Relaxed structures: V(110) on CaF2(110) (fluorite structure)

The metal film is strained to fit the substrate, and the learned potential PET-MAD placed it. DFT then relaxed the substrate's upper half and the film's two nearest planes, with the rest of the film rigid.

The interface (20 Ca, 40 F and 52 V atoms), relaxed in r2SCAN+rVV10:
112
Lattice="3.8298 5.4162 0 -11.4894 5.4162 0 0 0 27.7615" pbc="T T F"
F -1.915 1.294 5.5
F -5.745 4.127 5.501
F -1.915 4.127 5.501
F 1.915 4.127 5.501
F -9.575 6.711 5.5
F -5.745 6.711 5.5
F -1.915 6.711 5.5
F -5.745 9.543 5.501
Ca 0 0.003 5.657
Ca -7.66 5.419 5.657
Ca -3.83 5.419 5.657
Ca 0 5.419 5.657
F 0 1.362 7.443
Ca -5.745 2.71 7.361
Ca -1.915 2.71 7.361
Ca 1.915 2.71 7.361
F -7.66 4.058 7.443
F -3.83 4.058 7.443
F 0 4.058 7.443
F -7.66 6.779 7.443
F -3.83 6.778 7.443
F 0 6.779 7.443
Ca -5.745 8.126 7.361
F -7.66 9.475 7.443
Ca 0 0 9.341
F -1.915 1.354 9.341
F -5.745 4.062 9.341
F -1.915 4.062 9.341
F 1.915 4.062 9.341
Ca -7.66 5.416 9.341
Ca -3.83 5.416 9.341
Ca 0 5.416 9.341
F -9.575 6.77 9.341
F -5.745 6.77 9.341
F -1.915 6.77 9.341
F -5.745 9.478 9.341
F 0.007 1.359 11.224
F -3.931 4.014 11.199
F -3.732 6.756 11.234
Ca -5.73 8.135 11.245
Ca -1.886 2.723 11.275
Ca 1.904 2.712 11.261
F -7.51 4.056 11.254
F 0.082 4.071 11.292
F -7.773 6.771 11.282
Ca -1.914 8.104 11.284
F -7.761 9.468 11.26
F 0.036 6.765 11.441
F -5.667 9.767 12.789
F -2.007 4.231 12.861
F -5.729 6.62 12.897
Ca -3.912 5.363 13.052
Ca -11.357 5.452 13.07
Ca -7.593 5.427 13.152
Ca -0.166 5.358 13.217
F -5.722 3.921 13.496
F 1.942 4.509 13.536
F -9.767 7.174 13.47
F -1.317 1.734 13.583
F -2.105 6.697 13.615
V -9.837 7.519 15.518
V -1.144 1.789 15.555
V -5.698 3.617 15.598
V 2.117 4.625 15.663
V -2.328 6.576 15.681
V -3.057 3.982 16.04
V -7.203 8.058 16.023
V -4.495 8.591 16.033
V -0.436 4.221 16.133
V -10.517 5.197 16.103
V -5.094 6.078 16.055
V 0.203 6.834 16.11
V -7.793 5.635 16.188
V -0.04 0.799 17.892
V -4.678 2.483 17.91
V -2.045 2.862 17.919
V 0.61 3.264 17.898
V -6.711 4.561 17.949
V -4.064 4.992 17.93
V -1.422 5.397 17.939
V 1.184 5.762 17.915
V -8.854 6.664 17.947
V -3.45 7.503 17.894
V -8.258 9.136 17.892
V -6.132 7.081 17.972
V -5.588 9.561 17.982
V -1.003 1.845 19.995
V -5.716 3.512 19.995
V -3.065 3.928 19.995
V -0.413 4.345 19.995
V 2.238 4.761 19.995
V -10.43 5.178 19.995
V -7.778 5.595 19.995
V -5.127 6.011 19.995
V -2.476 6.428 19.995
V 0.176 6.845 19.995
V -9.841 7.678 19.995
V -7.189 8.095 19.995
V -4.538 8.511 19.995
V 0.028 0.804 22.099
V -4.685 2.47 22.099
V -2.034 2.887 22.099
V 0.618 3.303 22.099
V -6.747 4.553 22.099
V -4.096 4.97 22.099
V -1.445 5.386 22.099
V 1.207 5.803 22.099
V -8.809 6.636 22.099
V -6.158 7.053 22.099
V -3.507 7.47 22.099
V -8.22 9.136 22.099
V -5.569 9.553 22.099

The substrate's slab alone (20 Ca and 40 F atoms), relaxed in r2SCAN+rVV10:
60
Lattice="3.8298 5.4162 0 -11.4894 5.4162 0 0 0 27.7615" pbc="T T F"
F -1.915 1.294 5.5
F -5.745 4.127 5.501
F -1.915 4.127 5.501
F 1.915 4.127 5.501
F -9.575 6.711 5.5
F -5.745 6.711 5.5
F -1.915 6.711 5.5
F -5.745 9.543 5.501
Ca 0 0.003 5.657
Ca -7.66 5.419 5.657
Ca -3.83 5.419 5.657
Ca 0 5.419 5.657
F 0 1.362 7.443
Ca -5.745 2.71 7.361
Ca -1.915 2.71 7.361
Ca 1.915 2.71 7.361
F -7.66 4.058 7.443
F -3.83 4.058 7.443
F 0 4.058 7.443
F -7.66 6.779 7.443
F -3.83 6.778 7.443
F 0 6.779 7.443
Ca -5.745 8.126 7.361
F -7.66 9.475 7.443
Ca 0 0 9.341
F -1.915 1.354 9.341
F -5.745 4.062 9.341
F -1.915 4.062 9.341
F 1.915 4.062 9.341
Ca -7.66 5.416 9.341
Ca -3.83 5.416 9.341
Ca 0 5.416 9.341
F -9.575 6.77 9.341
F -5.745 6.77 9.341
F -1.915 6.77 9.341
F -5.745 9.478 9.341
F 0 1.36 11.239
F -7.66 4.056 11.239
F -3.83 4.056 11.239
F 0 4.056 11.239
F -7.66 6.776 11.239
F -3.83 6.776 11.239
F 0 6.776 11.239
F -7.66 9.473 11.239
Ca -5.745 2.708 11.321
Ca -1.915 2.708 11.321
Ca 1.915 2.708 11.321
Ca -5.745 8.125 11.321
Ca 0 0.001 13.025
Ca -7.66 5.417 13.025
Ca -3.83 5.417 13.025
Ca 0 5.417 13.025
F -1.915 1.293 13.18
F -5.745 4.126 13.18
F -1.915 4.126 13.18
F 1.915 4.126 13.18
F -9.575 6.71 13.18
F -5.745 6.71 13.18
F -1.915 6.71 13.18
F -5.745 9.542 13.18

The strained film alone (52 V atoms), relaxed in r2SCAN+rVV10:
52
Lattice="3.8298 5.4162 0 -11.4894 5.4162 0 0 0 27.7615" pbc="T T F"
V -1.062 1.351 15.656
V -5.776 3.017 15.656
V -3.125 3.434 15.656
V -0.473 3.85 15.656
V 2.178 4.267 15.656
V -7.838 5.1 15.656
V -5.187 5.517 15.656
V -2.535 5.934 15.656
V 0.116 6.35 15.656
V -9.9 7.183 15.656
V -7.249 7.6 15.656
V -4.598 8.017 15.656
V -6.66 10.1 15.656
V -0.032 0.31 17.598
V -2.095 2.393 17.598
V 0.557 2.81 17.598
V -6.808 4.06 17.598
V -4.157 4.477 17.598
V -1.505 4.893 17.598
V 1.146 5.31 17.598
V -8.87 6.143 17.598
V -6.219 6.56 17.598
V -3.568 6.976 17.598
V -0.916 7.393 17.598
V -8.281 8.643 17.598
V -5.63 9.059 17.598
V -1.064 1.353 19.669
V -5.778 3.019 19.669
V -3.126 3.436 19.669
V -0.475 3.853 19.669
V 2.176 4.269 19.669
V -7.84 5.103 19.669
V -5.189 5.519 19.669
V -2.537 5.936 19.669
V 0.114 6.352 19.669
V -9.902 7.186 19.669
V -7.251 7.602 19.669
V -4.599 8.019 19.669
V -6.662 10.102 19.669
V -0.033 0.311 21.773
V -2.095 2.395 21.773
V 0.556 2.811 21.773
V -6.809 4.061 21.773
V -4.157 4.478 21.773
V -1.506 4.894 21.773
V 1.145 5.311 21.773
V -8.871 6.144 21.773
V -6.22 6.561 21.773
V -3.568 6.978 21.773
V -0.917 7.394 21.773
V -8.282 8.644 21.773
V -5.63 9.061 21.773
